Relaxed point defects in SrSnO3 (Pnma)

Each is one defect in a periodic cell, named by the atoms that it adds and removes. Nearby atoms may have rearranged, and its site needn't be the most stable one. Unless it was free, the lattice is the bulk crystal's, which may come from another functional.

One O vacancy (O47Sn16Sr16), relaxed in r2SCAN:
79
Lattice="0 0 11.4398 -5.7281 8.0918 5.7199 0 -16.1835 -11.4398" pbc="T T T"
O -0.153 -14.161 -8.907
Sn -0.021 -12.136 -8.562
O -1.248 -12.366 -6.933
O -2.821 -10.036 -6.044
Sn -2.87 -12.103 -5.709
Sr -0.187 -10.084 -5.684
O -4.522 -8.288 -4.471
O -1.639 -11.826 -4.092
O -1.626 -8.3 -4.066
O -0.132 -14.161 -3.283
O -0.017 -6.069 -3.212
Sn -0.015 -12.145 -2.874
Sr -3.026 -10.08 -2.91
Sr -2.671 -6.069 -2.74
O -4.11 -7.802 -1.624
O -4.11 -4.336 -1.624
O -1.253 -12.417 -1.244
O -1.243 -7.792 -1.232
O -1.243 -4.346 -1.232
O -2.775 -10.111 -0.404
O -2.775 -2.027 -0.404
Sr -5.588 -6.069 -0.052
Sn -2.866 -12.122 0.001
Sr -0.138 -10.141 0.03
Sn -2.87 -8.102 0.003
Sn -2.87 -4.035 0.003
Sr -0.138 -1.997 0.03
Sn -2.866 -0.016 0.001
O -2.957 -6.069 0.357
O -4.496 -8.387 1.229
O -4.496 -3.751 1.229
O -4.491 -0.276 1.235
O -1.634 -11.835 1.627
O -1.631 -8.367 1.627
O -1.631 -3.771 1.627
O -1.634 -0.302 1.627
O -0.05 -6.069 2.456
Sr -2.7 -6.069 2.842
Sr -3.019 -10.088 2.868
Sr -3.019 -2.05 2.868
Sn -5.718 -0.004 2.873
Sn -0.021 -0.002 2.878
Sr -2.743 2.023 2.907
Sn -5.718 4.05 2.873
O -5.657 -2.027 3.24
O -4.133 -7.764 4.077
O -4.133 -4.373 4.077
O -4.095 0.243 4.106
O -4.095 3.803 4.106
O -1.23 -7.779 4.469
O -1.23 -4.359 4.469
O -1.248 0.228 4.507
O -2.821 -2.102 5.396
Sn -2.876 -7.954 5.731
Sr -5.704 -6.069 5.718
Sn -2.876 -4.183 5.731
Sn -2.87 -0.034 5.731
Sr -5.556 2.023 5.687
Sr -0.187 -2.053 5.756
O -2.935 2.023 6.071
O -4.522 -3.85 6.969
O -4.492 -0.293 6.957
O -4.492 4.339 6.957
O -1.639 -0.312 7.347
O -1.626 -3.837 7.374
Sr -3.026 -2.058 8.53
Sn -5.722 0.003 8.575
Sn -0.015 0.007 8.566
Sr -2.729 2.023 8.591
Sn -5.722 4.042 8.575
O -5.644 -2.019 8.961
O -5.644 6.064 8.961
O -4.108 0.294 9.827
O -4.108 3.751 9.827
O -1.253 0.279 10.196
Sr -5.503 2.023 11.407
O -2.895 2.023 11.827
O -4.491 4.322 12.675
O -5.657 6.073 14.679
